Relaxed structures from a DFT study of P at the coincidence interface of Mo(110) with N-terminated TiN(111)

They can include metastable forms and reference structures, such as a clean host or a free molecule. Learned potentials proposed many of the starting structures, and made any amorphous part.

A slab (Mo83N52PTi39), relaxed in r2SCAN with the first 40 atoms held:
175
Lattice="7.2762 2.5725 0 -1.819 12.8626 0 0 0 32.88" pbc="T T F"
Ti 1.447 0.794 12.41
Ti 2.827 3.326 12.444
Ti 5.783 3.336 12.438
Ti 1.125 11.125 12.406
Ti 4.052 11.103 12.439
Ti 2.544 13.684 12.387
Ti 5.472 13.695 12.376
Ti -0.108 3.313 12.483
Ti 4.223 5.902 12.506
Ti -0.28 8.522 12.495
Ti 5.615 8.504 12.55
Ti 1.272 5.947 12.568
Ti 2.655 8.497 12.605
N 1.364 2.379 13.618
N 4.292 2.438 13.577
N 1.12 12.862 13.637
N 5.439 15.36 13.578
N 2.763 4.922 13.72
N 5.657 4.893 13.733
N -0.326 10.363 13.742
N 4.077 12.933 13.737
N -0.099 4.889 13.768
N 4.308 7.502 13.803
N 2.532 10.395 13.789
N 5.403 10.395 13.829
N 1.118 7.726 13.937
Mo 1.327 3.854 15.044
Mo 4.039 3.883 15.068
Mo 5.771 6.43 15.09
Mo 2.882 6.502 15.072
Mo 1.113 11.383 15.127
Mo 5.624 13.909 15.115
Mo 2.06 1.147 15.241
Mo 6.667 3.719 15.226
Mo -0.511 8.806 15.199
Mo 3.935 11.397 15.161
Mo 2.918 13.994 15.183
Mo 0.17 6.25 15.302
Mo 4.79 8.903 15.285
Mo 2.164 9.014 15.379
N 1.362 2.516 6.519
N 4.303 2.508 6.507
N 5.698 5.094 6.538
N -0.303 10.194 6.533
N 1.09 12.778 6.503
N 4.032 12.771 6.515
N 5.425 15.36 6.5
N -0.177 5.085 6.577
N 2.76 5.092 6.558
N 1.23 7.635 6.587
N 4.164 7.645 6.587
N 2.635 10.193 6.555
N 5.572 10.198 6.574
Ti -0.105 1.63 7.283
Ti 2.834 1.625 7.273
Ti 1.299 4.21 7.331
Ti 4.235 4.208 7.304
Ti -0.384 11.911 7.28
Ti 2.557 11.912 7.297
Ti 5.498 11.915 7.321
Ti 3.952 14.485 7.273
Ti -0.235 6.782 7.385
Ti 2.702 6.784 7.379
Ti 5.639 6.787 7.36
Ti 1.163 9.346 7.35
Ti 4.103 9.35 7.372
N 1.431 0.797 8.808
N 2.82 3.378 8.849
N 5.766 3.375 8.823
N 1.158 11.055 8.845
N 2.554 13.647 8.806
N 5.497 13.635 8.82
N -0.118 3.372 8.877
N 1.287 5.933 8.917
N 4.218 5.938 8.902
N -0.246 8.485 8.899
N 2.691 8.492 8.92
N 5.625 8.498 8.921
N 4.093 11.053 8.874
Ti 1.372 2.464 9.946
Ti 5.439 15.339 9.949
Ti 4.321 2.474 9.951
Ti 5.705 5.049 9.969
Ti 2.761 5.056 10.002
Ti -0.303 10.201 9.984
Ti 2.642 10.196 10.017
Ti 5.59 10.205 10.05
Ti 1.106 12.769 9.954
Ti 4.034 12.773 9.964
Ti -0.167 5.066 10.06
Ti 1.248 7.634 10.095
Ti 4.177 7.643 10.088
N -0.066 1.634 11.197
N 2.874 1.64 11.173
N 4.272 4.204 11.227
N -0.345 11.934 11.176
N 2.589 11.936 11.207
N 5.525 11.936 11.243
N 3.993 14.505 11.169
N 1.328 4.204 11.273
N -0.211 6.778 11.333
N 2.729 6.773 11.337
N 5.67 6.769 11.3
N 1.194 9.359 11.295
N 4.12 9.353 11.33
Mo 2.982 2.508 17.341
Mo 5.731 2.49 17.341
Mo 0.259 2.511 17.375
Mo 2.102 5.073 17.385
Mo 4.809 5.092 17.381
Mo -0.623 12.753 17.377
Mo 2.093 12.761 17.408
Mo 4.813 12.762 17.419
Mo -0.646 5.048 17.472
Mo 1.179 7.624 17.495
Mo 3.909 7.619 17.48
Mo 0.25 10.207 17.451
Mo 2.996 10.229 17.517
Mo 5.719 10.215 17.49
Mo 2.083 1.208 19.619
Mo 1.2 3.766 19.642
Mo 3.926 3.772 19.623
Mo 6.643 3.776 19.615
Mo 5.736 6.336 19.65
Mo 2.976 14.069 19.642
Mo 0.278 6.335 19.676
Mo 3.008 6.337 19.668
Mo -0.66 8.92 19.675
Mo 2.07 8.922 19.691
Mo 4.812 8.917 19.699
Mo -1.578 11.5 19.653
Mo 1.148 11.501 19.671
Mo 3.885 11.502 19.673
Mo 0.264 2.483 21.863
Mo 2.995 2.486 21.882
Mo 5.715 2.487 21.891
Mo -0.633 5.054 21.881
Mo 2.101 5.051 21.874
Mo 4.823 5.052 21.875
Mo 1.178 7.634 21.896
Mo 3.905 7.63 21.885
Mo 0.262 10.226 21.904
Mo 2.987 10.217 21.901
Mo 5.73 10.212 21.886
Mo -0.654 12.79 21.877
Mo 2.075 12.794 21.877
Mo 4.804 12.788 21.882
Mo 2.128 1.217 24.087
Mo 1.178 3.777 24.111
Mo 3.924 3.772 24.139
Mo 6.641 3.779 24.117
Mo 0.278 6.337 24.124
Mo 2.999 6.344 24.134
Mo 5.722 6.354 24.121
Mo -0.658 8.921 24.127
Mo 2.063 8.923 24.148
Mo 4.816 8.916 24.119
Mo -1.557 11.499 24.112
Mo 3.853 11.488 24.097
Mo 1.142 11.504 24.157
Mo 3.019 14.062 24.15
Mo 0.284 2.518 26.217
Mo 2.999 2.533 26.202
Mo -0.636 5.061 26.245
Mo 2.991 10.168 26.206
Mo 5.708 10.183 26.217
Mo 4.762 12.666 26.233
Mo -0.598 12.896 26.227
Mo 5.816 2.511 26.277
Mo 2.122 5.05 26.255
Mo 4.848 5.077 26.253
Mo 1.149 7.624 26.252
Mo 3.881 7.646 26.255
Mo 0.169 10.193 26.28
P -1.558 11.5 27.898

A slab (Mo83N52PTi39), relaxed in r2SCAN with the first 40 atoms held:
175
Lattice="7.2762 2.5725 0 -1.819 12.8626 0 0 0 32.88" pbc="T T F"
Ti 1.447 0.794 12.41
Ti 2.827 3.326 12.444
Ti 5.783 3.336 12.438
Ti 1.125 11.125 12.406
Ti 4.052 11.103 12.439
Ti 2.544 13.684 12.387
Ti 5.472 13.695 12.376
Ti -0.108 3.313 12.483
Ti 4.223 5.902 12.506
Ti -0.28 8.522 12.495
Ti 5.615 8.504 12.55
Ti 1.272 5.947 12.568
Ti 2.655 8.497 12.605
N 1.364 2.379 13.618
N 4.292 2.438 13.577
N 1.12 12.862 13.637
N 5.439 15.36 13.578
N 2.763 4.922 13.72
N 5.657 4.893 13.733
N -0.326 10.363 13.742
N 4.077 12.933 13.737
N -0.099 4.889 13.768
N 4.308 7.502 13.803
N 2.532 10.395 13.789
N 5.403 10.395 13.829
N 1.118 7.726 13.937
Mo 1.327 3.854 15.044
Mo 4.039 3.883 15.068
Mo 5.771 6.43 15.09
Mo 2.882 6.502 15.072
Mo 1.113 11.383 15.127
Mo 5.624 13.909 15.115
Mo 2.06 1.147 15.241
Mo 6.667 3.719 15.226
Mo -0.511 8.806 15.199
Mo 3.935 11.397 15.161
Mo 2.918 13.994 15.183
Mo 0.17 6.25 15.302
Mo 4.79 8.903 15.285
Mo 2.164 9.014 15.379
N 1.363 2.517 6.519
N 4.303 2.508 6.507
N 5.698 5.094 6.538
N -0.303 10.194 6.533
N 1.09 12.778 6.503
N 4.032 12.771 6.515
N 5.425 15.36 6.5
N -0.176 5.085 6.577
N 2.76 5.092 6.558
N 1.231 7.635 6.587
N 4.165 7.645 6.587
N 2.635 10.193 6.555
N 5.572 10.198 6.574
Ti -0.105 1.63 7.283
Ti 2.834 1.625 7.273
Ti 1.299 4.21 7.331
Ti 4.235 4.208 7.304
Ti -0.384 11.911 7.28
Ti 2.557 11.912 7.297
Ti 5.498 11.915 7.321
Ti 3.952 14.485 7.273
Ti -0.235 6.782 7.384
Ti 2.702 6.784 7.379
Ti 5.639 6.787 7.36
Ti 1.163 9.346 7.35
Ti 4.104 9.35 7.372
N 1.431 0.797 8.807
N 2.82 3.379 8.849
N 5.766 3.375 8.822
N 1.159 11.055 8.845
N 2.554 13.647 8.806
N 5.497 13.635 8.82
N -0.118 3.372 8.877
N 1.287 5.933 8.917
N 4.218 5.938 8.902
N -0.246 8.485 8.899
N 2.691 8.492 8.92
N 5.625 8.498 8.921
N 4.093 11.053 8.873
Ti 1.372 2.464 9.946
Ti 5.439 15.339 9.95
Ti 4.322 2.475 9.951
Ti 5.706 5.049 9.969
Ti 2.761 5.055 10.001
Ti -0.304 10.201 9.984
Ti 2.642 10.196 10.017
Ti 5.591 10.205 10.05
Ti 1.105 12.769 9.954
Ti 4.034 12.773 9.965
Ti -0.167 5.067 10.06
Ti 1.248 7.635 10.095
Ti 4.177 7.643 10.088
N -0.066 1.634 11.197
N 2.874 1.64 11.174
N 4.272 4.204 11.227
N -0.345 11.935 11.176
N 2.589 11.936 11.207
N 5.526 11.936 11.243
N 3.993 14.505 11.169
N 1.329 4.203 11.272
N -0.211 6.778 11.333
N 2.729 6.773 11.337
N 5.67 6.769 11.3
N 1.194 9.359 11.295
N 4.12 9.354 11.33
Mo 2.982 2.505 17.338
Mo 5.728 2.487 17.343
Mo 0.26 2.51 17.378
Mo 2.097 5.072 17.389
Mo 4.808 5.088 17.381
Mo -0.626 12.755 17.375
Mo 2.092 12.759 17.409
Mo 4.814 12.76 17.419
Mo -0.646 5.044 17.468
Mo 1.176 7.622 17.495
Mo 3.909 7.615 17.48
Mo 0.253 10.206 17.455
Mo 2.997 10.226 17.517
Mo 5.716 10.214 17.49
Mo 2.082 1.203 19.631
Mo 1.198 3.764 19.633
Mo 3.92 3.767 19.623
Mo 6.637 3.771 19.623
Mo -1.582 11.499 19.647
Mo 2.977 14.07 19.636
Mo 0.27 6.338 19.68
Mo 3.004 6.33 19.662
Mo 5.74 6.331 19.66
Mo -0.659 8.919 19.68
Mo 2.079 8.915 19.693
Mo 4.814 8.909 19.695
Mo 1.141 11.499 19.658
Mo 3.88 11.503 19.682
Mo 0.262 2.471 21.881
Mo 2.991 2.486 21.873
Mo 5.716 2.487 21.889
Mo -0.631 5.043 21.882
Mo 2.091 5.046 21.875
Mo 4.814 5.048 21.872
Mo 1.172 7.625 21.891
Mo 3.906 7.625 21.891
Mo 0.254 10.219 21.89
Mo 2.983 10.21 21.885
Mo 5.716 10.205 21.892
Mo -0.661 12.783 21.875
Mo 2.078 12.795 21.897
Mo 4.801 12.786 21.89
Mo 2.081 1.2 24.12
Mo 1.173 3.761 24.114
Mo 3.921 3.753 24.132
Mo 6.624 3.767 24.122
Mo 0.248 6.346 24.136
Mo 2.969 6.337 24.122
Mo 5.717 6.329 24.129
Mo -0.647 8.918 24.114
Mo 2.071 8.921 24.144
Mo 4.792 8.886 24.093
Mo -1.581 11.502 24.148
Mo 1.187 11.519 24.087
Mo 3.909 11.485 24.145
Mo 3.003 14.071 24.144
Mo 0.321 2.514 26.205
Mo 2.963 2.501 26.217
Mo -0.622 5.039 26.238
Mo 2.101 5.068 26.243
Mo 4.78 5.096 26.223
Mo 3.91 7.604 26.234
Mo 2.965 10.185 26.238
Mo -0.635 12.797 26.194
Mo 2.055 12.751 26.198
Mo 1.138 7.631 26.331
Mo 5.656 10.14 26.271
Mo 0.281 10.289 26.267
Mo 4.845 12.672 26.299
P -0.592 8.881 27.964

A slab (Mo83N52PTi39), relaxed in r2SCAN with the first 40 atoms held:
175
Lattice="7.2762 2.5725 0 -1.819 12.8626 0 0 0 32.88" pbc="T T F"
Ti 1.447 0.794 12.41
Ti 2.827 3.326 12.444
Ti 5.783 3.336 12.438
Ti 1.125 11.125 12.406
Ti 4.052 11.103 12.439
Ti 2.544 13.684 12.387
Ti 5.472 13.695 12.376
Ti -0.108 3.313 12.483
Ti 4.223 5.902 12.506
Ti -0.28 8.522 12.495
Ti 5.615 8.504 12.55
Ti 1.272 5.947 12.568
Ti 2.655 8.497 12.605
N 1.364 2.379 13.618
N 4.292 2.438 13.577
N 1.12 12.862 13.637
N 5.439 15.36 13.578
N 2.763 4.922 13.72
N 5.657 4.893 13.733
N -0.326 10.363 13.742
N 4.077 12.933 13.737
N -0.099 4.889 13.768
N 4.308 7.502 13.803
N 2.532 10.395 13.789
N 5.403 10.395 13.829
N 1.118 7.726 13.937
Mo 1.327 3.854 15.044
Mo 4.039 3.883 15.068
Mo 5.771 6.43 15.09
Mo 2.882 6.502 15.072
Mo 1.113 11.383 15.127
Mo 5.624 13.909 15.115
Mo 2.06 1.147 15.241
Mo 6.667 3.719 15.226
Mo -0.511 8.806 15.199
Mo 3.935 11.397 15.161
Mo 2.918 13.994 15.183
Mo 0.17 6.25 15.302
Mo 4.79 8.903 15.285
Mo 2.164 9.014 15.379
P 5.492 13.61 5.576
N -0.456 10.298 6.435
N 4.194 12.852 6.44
N 5.465 15.146 6.409
N 1.359 2.48 6.495
N 5.726 5.066 6.52
N 2.629 10.22 6.53
N 4.342 2.494 6.559
N -0.172 5.08 6.569
N 2.759 5.086 6.555
N 4.169 7.64 6.581
N 1.221 7.668 6.57
N 5.572 10.219 6.627
N 1.122 12.764 6.555
Ti -0.101 1.587 7.222
Ti 2.835 1.648 7.319
Ti 1.294 4.196 7.339
Ti 4.227 4.23 7.335
Ti 1.152 9.363 7.293
Ti 2.621 11.925 7.288
Ti -0.219 6.757 7.414
Ti 2.698 6.783 7.386
Ti 5.649 6.773 7.37
Ti 4.094 9.316 7.399
Ti -0.256 11.964 7.55
Ti 3.882 14.553 7.521
Ti 5.53 11.799 7.57
N 1.434 0.788 8.771
N -0.116 3.354 8.835
N 2.818 3.366 8.822
N 5.793 3.356 8.784
N 1.166 11.062 8.796
N 4.08 11.072 8.845
N 2.575 13.635 8.796
N 1.277 5.936 8.881
N 4.218 5.924 8.864
N -0.247 8.51 8.859
N 2.68 8.505 8.869
N 5.619 8.491 8.896
N 5.511 13.637 8.874
Ti 1.368 2.464 9.954
Ti 4.313 2.502 9.998
Ti 5.704 5.035 9.974
Ti 2.749 5.062 10.021
Ti -0.296 10.207 10.044
Ti 2.637 10.207 10.016
Ti 1.143 12.8 10.002
Ti 4.053 12.787 10.028
Ti 5.453 15.345 10.012
Ti -0.176 5.053 10.062
Ti 1.232 7.641 10.091
Ti 4.173 7.635 10.09
Ti 5.59 10.18 10.099
N -0.066 1.642 11.203
N 2.869 1.649 11.188
N 4.269 4.21 11.23
N -0.331 11.942 11.196
N 2.594 11.93 11.223
N 3.992 14.513 11.19
N 1.325 4.203 11.267
N -0.208 6.77 11.335
N 2.723 6.773 11.328
N 5.663 6.767 11.293
N 4.112 9.347 11.332
N 1.202 9.356 11.299
N 5.533 11.93 11.258
Mo 2.98 2.505 17.337
Mo 5.728 2.487 17.34
Mo 0.257 2.51 17.374
Mo 2.099 5.073 17.389
Mo 4.806 5.091 17.383
Mo -0.624 12.754 17.373
Mo 2.094 12.762 17.407
Mo 4.815 12.761 17.417
Mo -0.646 5.047 17.469
Mo 1.176 7.621 17.495
Mo 3.908 7.618 17.485
Mo 0.255 10.206 17.453
Mo 3 10.228 17.52
Mo 5.719 10.215 17.493
Mo 2.082 1.205 19.626
Mo 1.2 3.769 19.637
Mo 3.922 3.773 19.625
Mo 6.641 3.775 19.618
Mo 2.976 14.069 19.645
Mo 0.274 6.336 19.682
Mo 3.007 6.339 19.664
Mo 5.739 6.335 19.655
Mo -0.66 8.915 19.677
Mo 2.078 8.919 19.695
Mo 4.816 8.909 19.697
Mo -1.58 11.5 19.652
Mo 1.145 11.498 19.663
Mo 3.881 11.501 19.679
Mo 0.259 2.482 21.861
Mo 2.982 2.486 21.876
Mo 5.708 2.48 21.882
Mo 2.091 5.044 21.887
Mo -0.638 5.053 21.89
Mo 4.813 5.053 21.865
Mo 1.18 7.627 21.895
Mo 3.908 7.626 21.897
Mo 0.266 10.217 21.883
Mo 2.994 10.207 21.888
Mo 5.722 10.215 21.902
Mo -0.654 12.786 21.865
Mo 2.085 12.802 21.882
Mo 4.814 12.789 21.886
Mo 2.104 1.186 24.101
Mo 1.191 3.775 24.11
Mo 3.937 3.76 24.127
Mo 6.64 3.788 24.051
Mo 0.267 6.343 24.139
Mo 3.002 6.343 24.139
Mo 5.744 6.344 24.149
Mo -0.663 8.914 24.116
Mo 4.807 8.913 24.144
Mo -1.578 11.523 24.122
Mo 1.158 11.483 24.061
Mo 3.865 11.509 24.133
Mo 2.992 14.067 24.146
Mo 2.064 8.918 24.155
Mo 0.354 2.429 26.229
Mo 3.064 2.567 26.186
Mo 4.875 5.049 26.211
Mo 2.111 5.06 26.234
Mo 0.165 10.25 26.237
Mo 2.926 10.214 26.215
Mo 5.692 10.197 26.236
Mo 4.739 12.678 26.202
Mo -0.634 5.046 26.259
Mo 1.168 7.639 26.258
Mo 3.906 7.629 26.258
Mo 0.59 12.75 26.4
Mo 5.355 15.372 26.407

A slab (Mo83N52PTi39), relaxed in r2SCAN with the first 40 atoms held:
175
Lattice="7.2762 2.5725 0 -1.819 12.8626 0 0 0 32.88" pbc="T T F"
Ti 1.447 0.794 12.41
Ti 2.827 3.326 12.444
Ti 5.783 3.336 12.438
Ti 1.125 11.125 12.406
Ti 4.052 11.103 12.439
Ti 2.544 13.684 12.387
Ti 5.472 13.695 12.376
Ti -0.108 3.313 12.483
Ti 4.223 5.902 12.506
Ti -0.28 8.522 12.495
Ti 5.615 8.504 12.55
Ti 1.272 5.947 12.568
Ti 2.655 8.497 12.605
N 1.364 2.379 13.618
N 4.292 2.438 13.577
N 1.12 12.862 13.637
N 5.439 15.36 13.578
N 2.763 4.922 13.72
N 5.657 4.893 13.733
N -0.326 10.363 13.742
N 4.077 12.933 13.737
N -0.099 4.889 13.768
N 4.308 7.502 13.803
N 2.532 10.395 13.789
N 5.403 10.395 13.829
N 1.118 7.726 13.937
Mo 1.327 3.854 15.044
Mo 4.039 3.883 15.068
Mo 5.771 6.43 15.09
Mo 2.882 6.502 15.072
Mo 1.113 11.383 15.127
Mo 5.624 13.909 15.115
Mo 2.06 1.147 15.241
Mo 6.667 3.719 15.226
Mo -0.511 8.806 15.199
Mo 3.935 11.397 15.161
Mo 2.918 13.994 15.183
Mo 0.17 6.25 15.302
Mo 4.79 8.903 15.285
Mo 2.164 9.014 15.379
P 5.636 6.806 5.566
N 1.35 2.538 6.515
N 4.305 2.553 6.507
N -0.34 4.989 6.497
N 2.746 5.091 6.55
N 5.679 5.297 6.477
N 4.335 7.535 6.518
N -0.291 10.196 6.532
N 2.664 10.173 6.546
N 1.1 12.794 6.503
N 4.043 12.782 6.514
N 5.425 15.401 6.494
N 1.243 7.601 6.575
N 5.583 10.181 6.565
Ti -0.101 1.636 7.29
Ti 2.843 1.627 7.3
Ti 1.294 4.198 7.342
Ti 4.222 4.216 7.329
Ti -0.377 11.921 7.29
Ti 2.566 11.916 7.305
Ti 5.503 11.929 7.34
Ti 3.955 14.495 7.29
Ti -0.238 6.796 7.391
Ti 2.699 6.772 7.394
Ti 1.166 9.348 7.363
Ti 4.11 9.359 7.373
Ti 5.652 6.805 7.936
N 1.423 0.807 8.771
N 2.82 3.388 8.805
N 5.761 3.405 8.779
N 4.094 11.044 8.837
N 1.159 11.052 8.815
N 5.494 13.638 8.79
N 2.551 13.654 8.773
N -0.1 3.375 8.895
N 1.279 5.929 8.864
N 4.197 5.933 8.931
N -0.241 8.478 8.856
N 2.715 8.478 8.872
N 5.63 8.514 8.938
Ti 1.366 2.491 9.964
Ti 4.319 2.482 9.955
Ti 2.779 5.077 10.034
Ti -0.309 10.201 9.989
Ti 2.635 10.201 10.019
Ti 1.102 12.776 9.957
Ti 4.028 12.772 9.969
Ti 5.443 15.342 9.95
Ti 5.715 5.008 10.074
Ti 1.245 7.644 10.094
Ti 5.59 10.189 10.066
Ti -0.121 5.101 10.15
Ti 4.14 7.666 10.171
N -0.049 1.622 11.211
N 2.879 1.636 11.171
N 4.262 4.191 11.245
N -0.346 11.931 11.169
N 2.586 11.937 11.199
N 5.525 11.939 11.242
N 3.992 14.502 11.162
N 1.336 4.2 11.296
N 5.676 6.775 11.328
N 1.19 9.362 11.288
N 4.11 9.369 11.348
N -0.209 6.801 11.351
N 2.715 6.779 11.357
Mo 2.98 2.504 17.338
Mo 5.728 2.487 17.34
Mo 0.257 2.51 17.375
Mo 2.098 5.073 17.389
Mo 4.807 5.09 17.384
Mo -0.624 12.754 17.374
Mo 2.094 12.761 17.408
Mo 4.815 12.761 17.418
Mo -0.647 5.047 17.469
Mo 1.175 7.622 17.496
Mo 3.907 7.617 17.484
Mo 0.254 10.206 17.454
Mo 3 10.227 17.521
Mo 5.718 10.214 17.493
Mo 2.082 1.205 19.627
Mo 1.199 3.769 19.638
Mo 3.921 3.772 19.626
Mo 6.641 3.775 19.619
Mo 2.976 14.068 19.647
Mo 0.274 6.335 19.683
Mo 3.007 6.338 19.664
Mo 5.738 6.334 19.656
Mo -0.66 8.914 19.679
Mo 2.078 8.918 19.695
Mo 4.816 8.909 19.698
Mo -1.58 11.5 19.653
Mo 1.144 11.497 19.663
Mo 3.881 11.5 19.679
Mo 0.259 2.482 21.862
Mo 2.981 2.486 21.878
Mo 5.707 2.479 21.883
Mo 2.091 5.043 21.888
Mo -0.639 5.053 21.891
Mo 4.812 5.053 21.866
Mo 1.179 7.626 21.896
Mo 3.908 7.625 21.898
Mo 0.265 10.216 21.884
Mo 2.993 10.206 21.889
Mo 5.721 10.213 21.903
Mo -0.654 12.785 21.866
Mo 2.084 12.801 21.883
Mo 4.814 12.788 21.887
Mo 2.103 1.185 24.102
Mo 1.19 3.774 24.111
Mo 3.936 3.76 24.128
Mo 6.639 3.787 24.052
Mo 0.267 6.342 24.14
Mo 3.001 6.342 24.141
Mo -0.663 8.913 24.117
Mo 4.806 8.912 24.145
Mo -1.579 11.522 24.123
Mo 1.157 11.483 24.063
Mo 3.864 11.508 24.134
Mo 2.991 14.066 24.148
Mo 5.743 6.343 24.151
Mo 2.063 8.917 24.157
Mo 0.353 2.429 26.23
Mo 3.063 2.567 26.188
Mo 4.874 5.048 26.212
Mo 2.11 5.059 26.235
Mo 0.164 10.249 26.238
Mo 2.926 10.213 26.216
Mo 5.692 10.196 26.237
Mo 4.737 12.679 26.202
Mo -0.636 5.045 26.261
Mo 1.167 7.638 26.259
Mo 3.905 7.627 26.259
Mo 0.589 12.75 26.402
Mo 5.353 15.372 26.407
